Relaxed structures from a DFT study of these cases:
- Cl in place of one Ni atom 1.4 Å below the Al-terminated NiAl(100) surface
- Cl in place of one Ni atom 4.3 Å below the Al-terminated NiAl(100) surface

They can include metastable forms, forms that only their symmetry keeps from distorting, and reference structures, such as a clean host or a free molecule. Many lattices were held, and may come from another functional. Learned potentials proposed many of the starting structures, and made any amorphous part.

A slab (40 Al, 1 Cl and 31 Ni atoms), relaxed in rev-vdW-DF2 with the first 24 atoms held:
72
Lattice="8.1419 0 0 0 8.1419 0 0 0 25" pbc="T T F"
Al 2.035 0 5.5
Al 6.106 0 5.5
Al 0 2.035 5.5
Al 4.071 2.035 5.5
Al 2.035 4.071 5.5
Al 6.106 4.071 5.5
Al 0 6.106 5.5
Al 4.071 6.106 5.5
Ni 0 0 6.939
Ni 4.071 0 6.939
Ni 2.035 2.035 6.939
Ni 6.106 2.035 6.939
Ni 0 4.071 6.939
Ni 4.071 4.071 6.939
Ni 2.035 6.106 6.939
Ni 6.106 6.106 6.939
Al 2.035 0 8.379
Al 6.106 0 8.379
Al 0 2.035 8.379
Al 4.071 2.035 8.379
Al 2.035 4.071 8.379
Al 6.106 4.071 8.379
Al 0 6.106 8.379
Al 4.071 6.106 8.379
Ni 0.001 0 9.822
Ni 4.067 0 9.84
Ni 2.036 2.032 9.832
Ni 6.106 2.032 9.842
Ni 0.004 4.071 9.842
Ni 4.069 4.071 9.828
Ni 2.036 6.109 9.832
Ni 6.106 6.11 9.841
Al 2.029 0 11.269
Al 6.107 0 11.268
Al 0.005 2.025 11.255
Al 4.068 2.036 11.266
Al 2.045 4.071 11.256
Al 6.101 4.071 11.252
Al 0.005 6.117 11.255
Al 4.068 6.106 11.266
Ni 0.001 0 12.702
Ni 4.059 0 12.682
Ni 2.025 2.047 12.704
Ni 6.12 2.045 12.68
Ni 0.01 4.071 12.653
Ni 4.066 4.071 12.678
Ni 2.025 6.095 12.704
Ni 6.121 6.098 12.68
Al 2.03 0 14.145
Al 6.102 0 14.128
Al 4.065 2.035 14.121
Al 0.01 2.052 14.136
Al 6.13 4.071 14.12
Al 0.01 6.09 14.135
Al 4.065 6.107 14.121
Al 2.016 4.071 14.158
Ni 6.102 2.031 15.566
Ni 4.085 4.071 15.647
Ni 6.103 6.112 15.566
Ni 0.021 0 15.718
Ni 4.035 0 15.679
Ni 2.055 1.993 15.681
Ni 2.055 6.148 15.68
Al 8.12 2.174 16.873
Al 1.956 4.071 16.91
Al 6.206 4.071 16.887
Al 8.12 5.968 16.873
Al 6.11 0 16.978
Al 4.119 2.056 16.961
Al 4.119 6.086 16.961
Al 2.019 0 17.116
Cl 1.989 0 19.291

A slab (40 Al, 1 Cl and 31 Ni atoms), relaxed in rev-vdW-DF2 with the first 24 atoms held:
72
Lattice="8.1419 0 0 0 8.1419 0 0 0 25" pbc="T T F"
Al 2.035 0 5.5
Al 6.106 0 5.5
Al 0 2.035 5.5
Al 4.071 2.035 5.5
Al 2.035 4.071 5.5
Al 6.106 4.071 5.5
Al 0 6.106 5.5
Al 4.071 6.106 5.5
Ni 0 0 6.939
Ni 4.071 0 6.939
Ni 2.035 2.035 6.939
Ni 6.106 2.035 6.939
Ni 0 4.071 6.939
Ni 4.071 4.071 6.939
Ni 2.035 6.106 6.939
Ni 6.106 6.106 6.939
Al 2.035 0 8.379
Al 6.106 0 8.379
Al 0 2.035 8.379
Al 4.071 2.035 8.379
Al 2.035 4.071 8.379
Al 6.106 4.071 8.379
Al 0 6.106 8.379
Al 4.071 6.106 8.379
Ni 0 0 9.831
Ni 2.039 2.032 9.842
Ni 6.103 2.032 9.842
Ni 0 4.071 9.805
Ni 4.07 4.071 9.832
Ni 2.038 6.109 9.842
Ni 6.103 6.11 9.842
Ni 4.071 0 9.855
Al 0 2.049 11.249
Al 6.12 4.071 11.247
Al 0 6.092 11.249
Al 2.045 0 11.276
Al 6.097 0 11.276
Al 4.071 2.026 11.276
Al 2.021 4.071 11.25
Al 4.071 6.116 11.276
Ni 0 0 12.593
Ni 4.074 4.071 12.592
Ni 4.07 0 12.708
Ni 1.997 2.072 12.741
Ni 6.144 2.074 12.742
Ni 8.138 4.071 12.653
Ni 1.997 6.069 12.742
Ni 6.143 6.068 12.741
Al 2.015 -0.001 14.147
Al 6.128 0 14.145
Al 8.141 1.877 14.146
Al 4.07 2.056 14.145
Al 2.198 4.07 14.142
Al 5.952 4.071 14.149
Al 4.07 6.085 14.146
Al 8.14 6.263 14.146
Ni 4.078 -0.001 15.51
Cl 0.043 4.069 15.482
Ni 2.122 1.946 15.662
Ni 6.023 1.954 15.653
Ni 2.122 6.195 15.662
Ni 6.024 6.187 15.653
Ni 0.007 0 15.892
Ni 4.063 4.07 15.894
Al 6.027 -0.001 17.108
Al 4.076 1.951 17.113
Al 4.076 6.188 17.112
Al 2.124 8.141 17.116
Al 8.136 2.056 17.216
Al 2.017 4.07 17.233
Al 6.13 4.071 17.201
Al 8.138 6.085 17.214

A slab (40 Al, 1 Cl and 31 Ni atoms), relaxed in rev-vdW-DF2 with the first 24 atoms held:
72
Lattice="8.1419 0 0 0 8.1419 0 0 0 25" pbc="T T F"
Al 2.035 0 5.5
Al 6.106 0 5.5
Al 0 2.035 5.5
Al 4.071 2.035 5.5
Al 2.035 4.071 5.5
Al 6.106 4.071 5.5
Al 0 6.106 5.5
Al 4.071 6.106 5.5
Ni 0 0 6.939
Ni 4.071 0 6.939
Ni 2.035 2.035 6.939
Ni 6.106 2.035 6.939
Ni 0 4.071 6.939
Ni 4.071 4.071 6.939
Ni 2.035 6.106 6.939
Ni 6.106 6.106 6.939
Al 2.035 0 8.379
Al 6.106 0 8.379
Al 0 2.035 8.379
Al 4.071 2.035 8.379
Al 2.035 4.071 8.379
Al 6.106 4.071 8.379
Al 0 6.106 8.379
Al 4.071 6.106 8.379
Ni 0 0 9.806
Ni 4.071 0 9.809
Ni 0 4.071 9.809
Ni 4.071 4.071 9.841
Ni 2.017 2.017 9.877
Ni 6.126 2.016 9.878
Ni 2.016 6.126 9.878
Ni 6.125 6.125 9.878
Al 2.086 0.001 11.251
Al 6.056 -0.001 11.251
Al 4.071 2.041 11.273
Al 0.001 2.086 11.251
Al 2.041 4.072 11.273
Al 6.101 4.07 11.273
Al -0.001 6.056 11.252
Al 4.07 6.101 11.273
Ni 4.071 0 12.7
Ni 2.108 2.108 12.747
Ni 6.037 2.105 12.745
Ni 0 4.071 12.7
Ni 4.071 4.071 12.733
Ni 2.105 6.037 12.745
Ni 6.033 6.033 12.747
Cl 8.14 0 13.067
Al 4.074 2.044 14.238
Al 2.044 4.074 14.238
Al 6.097 4.067 14.238
Al 4.067 6.097 14.238
Al 2.193 0.004 14.301
Al 0.004 2.193 14.302
Al 8.138 5.948 14.302
Al 5.948 8.138 14.302
Ni 2.016 2.016 15.668
Ni 6.138 2.004 15.667
Ni 4.07 4.07 15.709
Ni 2.003 6.138 15.667
Ni 6.125 6.125 15.667
Ni 4.07 -0.001 15.919
Ni -0.001 4.071 15.919
Ni 8.141 0 15.951
Al 4.075 2.075 17.113
Al 2.075 4.075 17.113
Al 6.065 4.066 17.113
Al 4.066 6.065 17.113
Al 2.043 0.005 17.156
Al 0.005 2.043 17.157
Al 8.135 6.098 17.157
Al 6.097 8.136 17.157
